Relaxed point defects in CeO2 (Fm-3m)

Each is one defect in a periodic cell, named by the atoms that it adds and removes. Nearby atoms may have rearranged, and its site needn't be the most stable one. Unless it was free, the lattice is the bulk crystal's, which may come from another functional.

One interstitial Si atom (Ce20O40Si, charge +2), loosely relaxed in r2SCAN:
61
Lattice="-2.7188 5.4376 8.1563 8.1563 5.4376 2.7188 -8.1563 5.4376 -2.7188" pbc="T T T"
O -6.807 6.748 -1.414
O -4.098 6.783 -1.353
Ce -2.718 2.685 -0.003
Ce -5.436 5.413 -0.031
Ce 0.001 5.409 0.023
Ce -2.72 8.124 -0.002
O -4.057 4.069 1.331
O -6.732 6.744 1.294
O -1.339 6.782 1.343
O -1.383 9.507 1.335
O 1.33 9.478 1.269
O -1.356 4.03 1.416
O 1.389 4.043 1.444
O 4.104 4.07 1.378
O -4.018 6.74 1.363
O 1.368 6.749 1.407
O 4.071 6.74 1.419
O -4.134 9.469 1.361
Ce 0.003 2.592 2.61
Ce -2.68 5.423 2.696
Ce -5.332 8.03 2.717
Ce -0.017 8.227 2.654
Si -8.158 8.912 2.715
Ce -2.744 10.849 2.716
Ce 2.737 5.42 2.756
O -9.35 9.442 3.895
O -6.979 9.445 3.907
O 6.805 6.741 4.014
O -1.377 6.885 4.028
O 1.355 9.527 4.037
O -1.419 12.182 4.009
O -4.027 6.748 4.067
O 4.091 6.783 4.096
O 1.406 6.887 4.06
O -4.165 9.481 4.106
O -1.397 9.526 4.081
O -4.129 12.186 4.084
O -1.18 4.005 4.242
O 1.193 4.008 4.255
Ce -0.001 6.021 5.435
Ce -2.781 8.228 5.45
Ce 2.784 8.228 5.42
Ce 0 10.903 5.435
Ce -2.824 13.463 5.432
Ce -5.477 10.856 5.452
O -6.801 9.466 6.737
O -4.088 6.782 6.774
O -1.406 6.885 6.811
O 1.376 6.887 6.841
O -4.099 9.505 6.82
O -1.353 9.526 6.832
O 1.398 9.526 6.788
O 4.167 9.481 6.765
O -4.139 12.178 6.787
O -1.426 12.182 6.856
O 1.422 12.182 6.858
Ce 0.013 8.23 8.218
Ce 2.743 10.85 8.154
Ce 0.001 13.463 8.258
O 4.136 9.466 9.508
Ce 5.42 10.859 10.833

One interstitial Si atom (Ce20O40Si, charge +4), loosely relaxed in r2SCAN:
61
Lattice="-2.7188 5.4376 8.1563 8.1563 5.4376 2.7188 -8.1563 5.4376 -2.7188" pbc="T T T"
O -6.729 6.741 -1.27
Ce -5.363 5.365 -0.09
Ce -2.72 2.676 -0.003
Ce -2.719 8.197 -0.002
Ce -0.073 5.37 0.08
O 1.308 4.006 1.302
O -4.073 4.071 1.262
O 1.29 6.741 1.264
O -4.213 6.782 1.326
O -1.305 9.51 1.348
O 4.022 4.073 1.366
O -1.455 6.802 1.354
O 1.409 9.443 1.409
O -3.976 9.497 1.385
O -1.389 4.091 1.491
O 4.049 6.815 1.458
O -7.181 7.209 1.775
Ce 0.005 2.667 2.505
Ce -2.806 5.506 2.644
Ce 2.716 5.423 2.746
Si -8.155 8.155 2.715
Ce -5.225 8.205 2.722
Ce -0.04 8.157 2.679
Ce -2.687 10.89 2.719
O -7.216 9.102 3.69
O -1.431 12.071 3.923
O 1.511 4.239 4.002
O -1.386 6.636 4.048
O 6.826 6.815 3.972
O -4.025 6.868 4.027
O 1.388 9.675 4.049
O 4.088 6.8 4.131
O 1.332 6.955 4.065
O -1.37 9.356 4.103
O -4.17 9.569 4.143
O -9.669 9.677 4.147
O -4.131 12.306 4.125
O -0.941 3.663 4.46
Ce 0.001 5.678 5.434
Ce 2.758 8.154 5.394
Ce 0.001 10.633 5.433
Ce -2.932 13.643 5.431
Ce -2.756 8.156 5.475
Ce -5.35 10.944 5.507
O -0.974 12.647 6.374
O -4.087 6.799 6.739
O -6.765 9.529 6.659
O 4.17 9.571 6.728
O 1.387 6.637 6.821
O -1.332 6.955 6.804
O 1.37 9.356 6.766
O -1.387 9.675 6.821
O -6.701 12.24 6.797
O -3.944 12.221 6.825
O -4.082 9.508 6.89
O 1.433 12.072 6.945
Ce 0.041 8.156 8.191
Ce 2.685 10.89 8.151
Ce -0.005 13.544 8.366
O 3.974 9.498 9.484
Ce 5.44 10.858 10.842

One interstitial Si atom (Ce20O40Si, charge +3, atomic moments summing to 0.8 μB), loosely relaxed in r2SCAN:
61
Lattice="-2.7188 5.4376 8.1563 8.1563 5.4376 2.7188 -8.1563 5.4376 -2.7188" pbc="T T T"
O -6.806 6.746 -1.408
O -4.098 6.78 -1.347
Ce -2.717 2.69 -0.004
Ce -5.444 5.413 -0.024
Ce 0.008 5.41 0.017
Ce -2.722 8.127 -0.003
O -4.054 4.074 1.331
O -6.757 6.762 1.322
O -1.34 6.781 1.339
O -1.384 9.512 1.332
O 1.327 9.48 1.269
O -1.349 4.032 1.41
O 1.391 4.044 1.444
O 4.104 4.075 1.381
O -4.023 6.739 1.366
O 1.368 6.746 1.401
O 4.069 6.74 1.413
O -4.131 9.47 1.368
Ce 0.005 2.587 2.598
Ce -0.019 8.23 2.644
Ce -2.68 5.418 2.689
Ce -5.32 8.024 2.718
Si -8.156 8.952 2.716
Ce -2.74 10.848 2.723
Ce 2.746 5.416 2.754
O -9.346 9.412 3.891
O -6.982 9.413 3.906
O 6.806 6.739 4.02
O -1.38 6.885 4.028
O 1.353 9.528 4.039
O -1.394 12.198 4.034
O -4.034 6.746 4.067
O 4.095 6.782 4.095
O 1.408 6.885 4.054
O -4.166 9.481 4.107
O -1.396 9.527 4.082
O -4.122 12.184 4.084
O -1.174 3.972 4.244
O 1.191 3.974 4.26
Ce 0.001 6.065 5.434
Ce 2.792 8.231 5.417
Ce 0.001 10.877 5.435
Ce -2.835 13.462 5.431
Ce -2.794 8.231 5.454
Ce -5.477 10.854 5.462
O -6.808 9.468 6.742
O -4.094 6.78 6.774
O -1.406 6.886 6.814
O 1.38 6.886 6.842
O -4.102 9.512 6.82
O -1.352 9.526 6.83
O 1.395 9.528 6.787
O 4.166 9.481 6.762
O -4.133 12.177 6.785
O -1.4 12.199 6.828
O 1.394 12.201 6.834
Ce 2.739 10.849 8.146
Ce 0.019 8.232 8.23
Ce -0.003 13.461 8.27
O 4.131 9.468 9.502
Ce 5.411 10.856 10.833

One interstitial Si atom (Ce20O40Si, charge +4), relaxed in HSE06:
61
Lattice="-2.7188 5.4376 8.1563 8.1563 5.4376 2.7188 -8.1563 5.4376 -2.7188" pbc="T T T"
O -6.731 6.717 -1.265
Ce -5.353 5.348 -0.102
Ce -2.718 2.677 -0.003
Ce -2.718 8.197 -0.002
Ce -0.083 5.35 0.095
O -4.076 4.059 1.249
O 1.293 3.968 1.303
O 1.293 6.718 1.259
O -4.226 6.776 1.332
O 4.009 4.085 1.364
O -1.467 6.815 1.354
O 1.426 9.406 1.409
O -3.96 9.478 1.387
O -1.29 9.522 1.35
O -1.383 4.098 1.505
O 4.048 6.834 1.476
O -7.176 7.222 1.781
Ce 0 2.649 2.492
Ce -2.818 5.525 2.632
Si -8.156 8.156 2.716
Ce -5.214 8.225 2.717
Ce -0.046 8.157 2.673
Ce -2.675 10.894 2.718
Ce 2.716 5.418 2.759
O -7.221 9.089 3.696
O -1.418 12.033 3.897
O 1.538 4.278 4.015
O 6.828 6.834 3.956
O -4.026 6.905 4.008
O 1.384 9.71 4.049
O -1.385 6.602 4.051
O 4.085 6.789 4.145
O 1.321 6.986 4.072
O -1.362 9.325 4.114
O -4.175 9.593 4.143
O -9.695 9.715 4.134
O -4.131 12.342 4.142
O -0.936 3.651 4.454
Ce 0 5.687 5.434
Ce 2.761 8.154 5.388
Ce 0 10.624 5.435
Ce -2.943 13.663 5.435
Ce -2.761 8.154 5.482
Ce -5.338 10.962 5.518
O -0.98 12.659 6.37
O -6.772 9.536 6.646
O -4.084 6.789 6.725
O 4.175 9.594 6.727
O 1.386 6.602 6.819
O -1.32 6.986 6.798
O 1.362 9.325 6.755
O -1.385 9.709 6.82
O -3.931 12.212 6.818
O -6.69 12.253 6.796
O -4.08 9.496 6.902
O 1.419 12.034 6.973
Ce 0.047 8.158 8.196
Ce 2.674 10.894 8.151
Ce 0 13.523 8.378
O 3.958 9.478 9.481
Ce 5.44 10.853 10.828

One interstitial Si atom (Ce20O40Si, charge +3, atomic moments summing to 1 μB), relaxed in HSE06:
61
Lattice="-2.7188 5.4376 8.1563 8.1563 5.4376 2.7188 -8.1563 5.4376 -2.7188" pbc="T T T"
O -6.666 6.681 -1.35
Ce -5.36 5.359 -0.116
Ce -2.708 2.681 0.009
Ce -2.704 8.202 -0.007
Ce -0.071 5.343 0.092
O 1.369 4.05 1.263
O -4.104 4.059 1.252
O 1.291 6.737 1.279
O -4.229 6.784 1.317
O -1.464 6.832 1.348
O -1.283 9.516 1.348
O -1.426 4.148 1.434
O 4.044 4.088 1.37
O 1.425 9.4 1.43
O -3.949 9.481 1.378
O 4.052 6.833 1.496
O -7.172 7.209 1.845
Ce 0.014 2.653 2.516
Ce -2.821 5.523 2.606
Ce -5.213 8.239 2.705
Ce -0.05 8.153 2.672
Ce -2.68 10.898 2.712
Ce 2.719 5.419 2.752
Si -8.155 8.152 2.758
O -7.212 9.089 3.728
O 6.755 6.779 3.931
O -1.391 6.575 4.036
O -4.035 6.906 3.991
O 1.366 9.725 4.05
O -1.476 11.984 3.987
O 1.571 4.299 4.065
O 1.306 6.993 4.079
O -1.368 9.305 4.101
O -4.179 9.599 4.128
O -4.151 12.351 4.142
O 4.057 6.793 4.16
O -9.676 9.722 4.175
O -0.938 3.652 4.512
Ce -0.003 5.684 5.44
Ce 2.751 8.159 5.386
Ce -0.02 10.625 5.433
Ce -2.937 13.649 5.429
Ce -2.767 8.149 5.469
Ce -5.337 10.96 5.516
O -0.984 12.662 6.414
O -4.076 6.789 6.708
O -6.77 9.548 6.654
O 4.185 9.592 6.723
O 1.377 6.601 6.824
O -1.32 6.995 6.768
O 1.363 9.328 6.755
O -1.399 9.696 6.794
O -3.922 12.208 6.813
O -6.663 12.262 6.793
O -4.078 9.491 6.869
O 1.402 12.026 7.022
Ce -2.715 5.428 8.115
Ce 0.044 8.165 8.199
Ce 2.682 10.892 8.156
Ce 0.002 13.526 8.403
O 3.977 9.475 9.475

One interstitial Si atom (Ce20O40Si, charge +2), relaxed in HSE06:
61
Lattice="-2.7188 5.4376 8.1563 8.1563 5.4376 2.7188 -8.1563 5.4376 -2.7188" pbc="T T T"
O -6.818 6.758 -1.417
O -4.101 6.785 -1.346
Ce -2.717 2.69 -0.003
Ce -5.445 5.414 -0.028
Ce 0.007 5.413 0.022
Ce -2.72 8.128 -0.002
O -4.063 4.071 1.326
O -6.711 6.728 1.28
O -1.337 6.786 1.339
O -1.389 9.509 1.341
O 1.322 9.484 1.268
O -1.353 4.035 1.42
O 1.396 4.046 1.444
O 4.108 4.072 1.372
O -4.009 6.75 1.372
O 1.379 6.758 1.411
O 4.064 6.751 1.426
O -4.141 9.472 1.363
Ce 0.006 2.592 2.619
Ce -2.686 5.431 2.684
Ce 2.749 5.43 2.75
Ce -5.34 8.03 2.721
Ce -0.016 8.234 2.658
Si -8.156 8.84 2.716
Ce -2.744 10.851 2.724
O -9.354 9.426 3.899
O -6.974 9.428 3.913
O 6.811 6.751 4.006
O -1.362 6.88 4.032
O 1.347 9.525 4.03
O -1.435 12.166 3.989
O -4.023 6.759 4.055
O 4.096 6.786 4.099
O 1.403 6.88 4.072
O -4.166 9.485 4.113
O -1.403 9.525 4.089
O -4.133 12.197 4.096
O -1.182 3.99 4.238
O 1.198 3.99 4.252
Ce 0.001 5.989 5.435
Ce 2.776 8.234 5.418
Ce 0.001 10.943 5.434
Ce -2.815 13.467 5.429
Ce -2.778 8.235 5.451
Ce -5.471 10.868 5.466
O -6.804 9.471 6.732
O -4.094 6.785 6.771
O -1.402 6.88 6.796
O 1.362 6.88 6.837
O -4.093 9.509 6.824
O -1.345 9.524 6.839
O 1.404 9.525 6.78
O 4.166 9.484 6.756
O -4.147 12.188 6.779
O -1.445 12.165 6.869
O 1.436 12.165 6.88
Ce 2.745 10.851 8.146
Ce 0.016 8.234 8.212
Ce -0.006 13.467 8.25
O 4.141 9.471 9.505
Ce 5.406 10.869 10.839
